Relaxed structures: MoTeS on ZrNCl

In the stack, the two sheets are strained by up to about 3% to share a cell.

The stack (Cl24Mo13N24S13Te13Zr24), relaxed in r2SCAN+rVV10:
111
Lattice="12.2926 0 0 -6.1463 10.6457 0 0 0 26.9506" pbc="T T F"
Cl 4.098 0 6.954
Cl 10.244 0 6.954
Cl 1.024 1.774 6.954
Cl 7.171 1.774 6.954
Cl -2.049 3.549 6.954
Cl 4.097 3.549 6.954
Cl 1.025 5.323 6.954
Cl 7.171 5.323 6.954
Cl -2.049 7.097 6.954
Cl 4.097 7.097 6.954
Cl -5.122 8.872 6.954
Cl 1.024 8.872 6.954
Zr 0 0 8.779
Zr 6.146 0.001 8.778
Zr 3.074 1.774 8.781
Zr 9.219 1.774 8.781
Zr 0 3.548 8.781
Zr 6.147 3.548 8.781
Zr -3.074 5.322 8.778
Zr 3.074 5.323 8.778
Zr -0.001 7.097 8.781
Zr 6.146 7.097 8.782
Zr -3.074 8.871 8.782
Zr 3.074 8.872 8.781
N 2.048 0 9.254
N 8.194 0 9.254
N -1.024 1.773 9.254
N 5.122 1.775 9.254
N 2.049 3.549 9.254
N 8.195 3.548 9.254
N -1.025 5.322 9.254
N 5.123 5.323 9.254
N -4.097 7.097 9.254
N 2.049 7.097 9.254
N -1.024 8.872 9.254
N 5.122 8.872 9.254
N 0 0 10.981
N 6.145 0.002 10.979
N 3.074 1.774 10.979
N 9.219 1.774 10.979
N 0 3.547 10.978
N 6.147 3.548 10.978
N 3.076 5.323 10.978
N 9.217 5.32 10.979
N -0.001 7.097 10.977
N 6.147 7.097 10.979
N -3.074 8.871 10.979
N 3.073 8.873 10.978
Zr 2.051 0 11.458
Zr 8.195 0.002 11.456
Zr -1.026 1.775 11.457
Zr 5.122 1.776 11.458
Zr 2.05 3.548 11.453
Zr 8.194 3.546 11.458
Zr -1.025 5.321 11.452
Zr 5.125 5.323 11.456
Zr 2.049 7.098 11.452
Zr 8.194 7.096 11.457
Zr -1.025 8.872 11.454
Zr 5.121 8.871 11.457
Cl 10.243 0.002 13.279
Cl 1.031 1.772 13.276
Cl 7.167 1.773 13.282
Cl -2.045 3.542 13.274
Cl 4.103 3.556 13.275
Cl 1.029 5.323 13.259
Cl 7.174 5.322 13.28
Cl -2.053 7.088 13.269
Cl 4.096 7.105 13.27
Cl 1.014 8.874 13.267
Cl 7.169 8.873 13.282
Cl -2.051 10.644 13.278
S 5.516 0.444 16.608
S 8.823 1.263 16.606
S -0.169 2.083 16.61
S 3.143 2.894 16.611
S 6.455 3.716 16.604
S -2.531 4.544 16.611
S 0.779 5.359 16.626
S 4.091 6.168 16.617
S 7.402 6.995 16.606
S -1.577 7.819 16.618
S 1.736 8.629 16.619
S 5.041 9.448 16.606
S -3.945 10.272 16.604
Mo 0.31 0.17 18.058
Mo 3.62 0.987 18.06
Mo 6.931 1.808 18.06
Mo 10.237 2.629 18.061
Mo 1.254 3.443 18.064
Mo 4.565 4.26 18.062
Mo 7.872 5.084 18.06
Mo -1.111 5.905 18.067
Mo 2.202 6.72 18.069
Mo 5.511 7.539 18.06
Mo -3.474 8.361 18.06
Mo -0.159 9.18 18.065
Mo 3.151 9.998 18.062
Te 5.511 0.445 19.929
Te 8.821 1.263 19.928
Te -0.164 2.079 19.929
Te 3.147 2.897 19.929
Te 6.457 3.718 19.928
Te -2.529 4.537 19.93
Te 0.782 5.355 19.934
Te 4.095 6.174 19.931
Te 7.402 6.995 19.927
Te -1.583 7.815 19.931
Te 1.73 8.633 19.933
Te 5.04 9.451 19.928
Te -3.946 10.27 19.927
